Relaxed structures from a DFT study of one In atom on free-standing monolayer 1H-MoTe2 with one Mo vacancy

They can include metastable forms and reference structures, such as a clean host or a free molecule. Learned potentials proposed many of the starting structures, and made any amorphous part.

A slab (InMo20Te42, net moment 1 μB), relaxed in r2SCAN+rVV10:
63
Lattice="15.928 3.0653 0 -10.6187 12.2614 0 0 0 18" pbc="T T F"
Te 7.05 2.044 6.116
Te -1.758 5.123 6.115
Te 1.758 5.122 6.124
Te 5.299 5.109 6.114
Te 8.856 5.102 6.123
Te -7.048 8.151 6.075
Te -3.541 8.173 6.116
Te -0.003 8.162 6.115
Te 3.536 8.177 6.113
Te 7.089 8.168 6.115
Te 10.633 8.159 6.108
Te -5.293 11.229 6.064
Te -1.767 11.238 6.111
Te 1.739 11.218 6.07
Te 5.312 11.231 6.075
Te -0.034 14.29 6.058
Te 3.498 2.046 6.155
Te 12.426 5.107 6.159
Te -8.836 11.238 6.2
Te 3.514 14.296 6.189
Te -0.002 1.866 6.448
Mo 8.846 3.036 7.902
Mo 12.24 3.04 7.925
Mo 5.292 3.08 7.923
Mo -3.54 6.132 7.912
Mo -0.003 6.136 7.942
Mo 3.537 6.145 7.915
Mo 7.071 6.123 7.909
Mo 10.622 6.135 7.923
Mo -5.325 9.215 7.9
Mo -1.764 9.195 7.904
Mo 1.754 9.203 7.905
Mo 5.314 9.21 7.898
Mo 8.875 9.195 7.903
Mo -3.549 12.244 7.9
Mo 3.506 12.163 7.88
Mo 7.112 12.165 7.883
Mo -6.947 12.252 7.933
Mo 0.014 12.28 7.898
Mo -1.796 3.172 7.976
Mo 1.799 3.166 7.98
Te -8.844 11.257 9.548
Te 3.535 14.327 9.534
Te 3.546 2.04 9.735
Te 7.065 2.037 9.697
Te 5.306 5.12 9.717
Te 8.842 5.096 9.696
Te 12.379 5.096 9.724
Te -7.059 8.163 9.715
Te -3.545 8.185 9.693
Te -0.004 8.194 9.717
Te 3.545 8.196 9.698
Te 7.085 8.177 9.691
Te 10.623 8.171 9.716
Te -5.256 11.215 9.748
Te -1.762 11.242 9.688
Te 1.751 11.237 9.716
Te 5.309 11.245 9.696
Te -1.785 5.18 9.774
Te 1.783 5.181 9.772
Te -0.061 14.276 9.752
Te -0.003 2.275 9.889
In 5.298 15.272 11.942

A slab (InMo20Te42, net moment 1 μB), relaxed in r2SCAN+rVV10:
63
Lattice="15.928 3.0653 0 -10.6187 12.2614 0 0 0 18" pbc="T T F"
Te -1.743 5.08 6.021
Te 1.787 5.188 5.967
Te -7.071 8.214 6.03
Te -5.248 11.21 5.963
Te -0.056 14.29 6.044
Te 7.074 2.041 6.05
Te 3.562 2.064 6.077
Te 5.312 5.144 6.057
Te 8.843 5.109 6.075
Te 12.391 5.064 6.069
Te -3.536 8.157 6.061
Te -0.006 8.157 6.053
Te 3.555 8.206 6.069
Te 7.079 8.218 6.073
Te 10.621 8.172 6.059
Te -1.773 11.237 6.063
Te 1.738 11.227 6.083
Te 5.276 11.312 6.113
Te 0.105 1.945 6.189
Te -8.882 11.387 6.207
Te 3.459 14.277 6.194
Mo -1.78 3.082 7.844
Mo 5.341 3.101 7.847
Mo 1.823 3.272 7.826
Mo -3.512 6.103 7.843
Mo 0.021 6.096 7.839
Mo -5.311 9.23 7.845
Mo -1.768 9.188 7.849
Mo -6.867 12.22 7.835
Mo -3.564 12.244 7.849
Mo 8.824 3.042 7.867
Mo 12.249 3.03 7.884
Mo 3.52 6.15 7.856
Mo 10.625 6.129 7.856
Mo 7.075 6.162 7.858
Mo 1.752 9.162 7.863
Mo 5.31 9.231 7.877
Mo 8.864 9.241 7.855
Mo 3.447 12.205 7.935
Mo -0.03 12.281 7.872
Mo 7.134 12.264 7.861
Te 0.089 1.912 9.438
Te -8.897 11.406 9.449
Te 3.545 2.062 9.591
Te 5.309 5.132 9.648
Te 8.843 5.116 9.646
Te 12.397 5.096 9.649
Te -0.024 8.131 9.644
Te -3.539 8.155 9.629
Te 10.629 8.179 9.642
Te -1.802 11.226 9.648
Te 7.055 2.035 9.657
Te 10.545 2.029 9.713
Te -1.742 5.083 9.658
Te 1.771 5.163 9.713
Te -7.048 8.214 9.675
Te 3.545 8.182 9.663
Te 7.098 8.203 9.653
Te -5.264 11.211 9.721
Te 1.662 11.169 9.674
Te 5.335 11.281 9.67
Te 3.452 14.282 9.721
In 3.314 12.367 12.037

A slab (InMo20Te42, net moment 1 μB), relaxed in r2SCAN+rVV10:
63
Lattice="15.928 3.0653 0 -10.6187 12.2614 0 0 0 18" pbc="T T F"
Te -1.769 5.171 5.997
Te 1.753 11.252 6.033
Te -0.104 14.274 5.988
Te 3.522 1.984 6.117
Te 7.04 2.035 6.099
Te 1.748 5.094 6.054
Te 5.279 5.098 6.097
Te 8.817 5.099 6.084
Te 12.36 5.117 6.092
Te -7.04 8.162 6.1
Te -3.536 8.177 6.105
Te 0.016 8.17 6.096
Te 3.549 8.185 6.09
Te 7.083 8.179 6.104
Te 10.63 8.179 6.08
Te -5.282 11.221 6.103
Te -1.765 11.23 6.087
Te 5.357 11.286 6.118
Te 3.475 14.39 6.137
Te -0.083 1.918 6.258
Te -8.822 11.24 6.282
Mo 12.159 3.006 7.834
Mo 3.48 12.228 7.849
Mo 8.834 3.04 7.88
Mo 1.8 3.11 7.885
Mo 5.276 3.06 7.901
Mo -1.83 3.25 7.855
Mo -3.507 6.117 7.885
Mo -0.013 6.092 7.875
Mo 3.5 6.127 7.882
Mo 7.057 6.121 7.886
Mo 10.579 6.141 7.87
Mo -5.298 9.193 7.921
Mo -1.754 9.192 7.885
Mo 1.783 9.226 7.875
Mo 5.31 9.205 7.891
Mo 8.885 9.188 7.894
Mo -3.518 12.247 7.896
Mo 7.185 12.203 7.946
Mo 0.009 12.29 7.866
Mo -6.955 12.235 7.959
Te -0.062 1.872 9.423
Te 3.641 14.457 9.372
Te 12.375 5.097 9.611
Te 3.522 2.038 9.713
Te 7.061 2.042 9.685
Te -1.757 5.141 9.746
Te 1.739 5.103 9.705
Te 5.281 5.115 9.681
Te 8.832 5.098 9.673
Te -7.013 8.117 9.745
Te -3.506 8.159 9.688
Te 0.024 8.168 9.661
Te 3.533 8.178 9.675
Te 7.083 8.17 9.677
Te 10.642 8.157 9.685
Te -5.215 11.215 9.749
Te -1.734 11.234 9.676
Te 1.76 11.27 9.69
Te 5.303 11.278 9.663
Te -0.056 14.278 9.733
Te -8.638 11.136 9.866
In 5.22 13.644 12.012

A slab (InMo20Te42, net moment 1 μB), relaxed in r2SCAN+rVV10:
63
Lattice="15.928 3.0653 0 -10.6187 12.2614 0 0 0 18" pbc="T T F"
Te 3.515 2.042 7.228
Te 7.049 2.044 7.199
Te -0.005 2.271 7.179
Te 5.303 5.121 7.202
Te 8.839 5.098 7.204
Te 12.403 5.09 7.229
Te -1.795 5.19 7.154
Te 1.789 5.2 7.156
Te -7.013 8.112 7.155
Te 10.63 8.149 7.196
Te -3.542 8.183 7.204
Te -0.007 8.172 7.202
Te 3.553 8.198 7.198
Te 7.089 8.172 7.204
Te -8.655 11.13 7.183
Te -5.233 11.22 7.154
Te -1.765 11.236 7.204
Te 1.714 11.182 7.156
Te 5.318 11.261 7.227
Te 3.346 14.193 7.181
Te -0.09 14.278 7.153
In 0.003 0.003 8.998
Mo 8.82 3.041 9
Mo 12.197 3.012 8.999
Mo 5.299 3.082 9.001
Mo -1.831 3.249 8.999
Mo 1.817 3.255 9
Mo -3.543 6.145 9
Mo -0.007 6.129 8.999
Mo 7.077 6.129 9.001
Mo 10.608 6.117 9
Mo 3.534 6.167 9.001
Mo -5.314 9.204 9.001
Mo -1.771 9.196 8.999
Mo 1.756 9.189 9
Mo 5.324 9.197 9.001
Mo 8.882 9.183 9
Mo 3.415 12.121 9
Mo 7.215 12.124 9.001
Mo -6.895 12.225 9.001
Mo -3.53 12.252 9
Mo 0.004 12.262 9
Te 3.514 2.042 10.773
Te 7.05 2.044 10.802
Te -0.005 2.269 10.819
Te 5.303 5.122 10.799
Te 8.84 5.098 10.797
Te 12.403 5.09 10.77
Te -1.795 5.19 10.845
Te 1.788 5.2 10.844
Te -7.013 8.111 10.845
Te 10.63 8.149 10.803
Te -3.541 8.183 10.796
Te -0.008 8.172 10.796
Te 3.553 8.198 10.803
Te 7.091 8.172 10.796
Te -8.655 11.129 10.819
Te -5.233 11.221 10.847
Te -1.764 11.235 10.795
Te 1.713 11.183 10.844
Te 5.317 11.262 10.774
Te 3.346 14.194 10.817
Te -0.089 14.277 10.846

A slab (Mo20Te42, net moment 2 μB), relaxed in r2SCAN+rVV10:
62
Lattice="15.928 3.0653 0 -10.6187 12.2614 0 0 0 18" pbc="T T F"
Te 3.494 2.016 7.222
Te 7.063 2.037 7.206
Te 10.627 2.048 7.191
Te -1.776 5.146 7.174
Te 1.755 5.139 7.173
Te 5.291 5.095 7.206
Te 8.836 5.099 7.206
Te 12.377 5.118 7.187
Te -7.054 8.154 7.181
Te -3.537 8.184 7.203
Te 0.001 8.185 7.206
Te 3.534 8.174 7.204
Te 7.079 8.165 7.208
Te 10.624 8.168 7.203
Te -5.288 11.219 7.172
Te 5.311 11.223 7.187
Te -1.758 11.251 7.208
Te 1.779 11.253 7.19
Te -0.036 2.056 7.283
Te -8.866 11.211 7.284
Te 3.627 14.357 7.274
Mo -1.853 3.149 8.999
Mo 5.284 3.052 9
Mo 8.843 3.052 8.999
Mo 12.359 3.096 8.999
Mo 1.752 3.151 8.999
Mo -3.536 6.143 8.999
Mo -0.003 6.128 8.999
Mo 3.518 6.128 9
Mo 7.064 6.12 9
Mo 10.613 6.12 8.999
Mo -5.314 9.203 9
Mo -1.768 9.205 8.999
Mo 1.77 9.207 8.999
Mo 5.305 9.194 9
Mo 8.863 9.188 8.999
Mo -7.02 12.201 9
Mo 3.554 12.223 9
Mo 7.102 12.156 9
Mo -3.547 12.251 9
Mo 0.024 12.279 8.999
Te -0.036 2.054 10.714
Te -8.866 11.21 10.716
Te 3.628 14.358 10.723
Te 3.493 2.016 10.778
Te 7.064 2.037 10.794
Te 10.627 2.048 10.807
Te -1.775 5.146 10.823
Te 1.754 5.14 10.825
Te 5.291 5.096 10.794
Te 8.837 5.099 10.793
Te 12.377 5.118 10.811
Te -7.054 8.153 10.818
Te -3.536 8.183 10.795
Te 0 8.185 10.792
Te 3.534 8.174 10.796
Te 7.08 8.165 10.791
Te 10.624 8.168 10.795
Te -5.288 11.219 10.828
Te 5.31 11.224 10.813
Te -1.757 11.25 10.79
Te 1.779 11.253 10.808
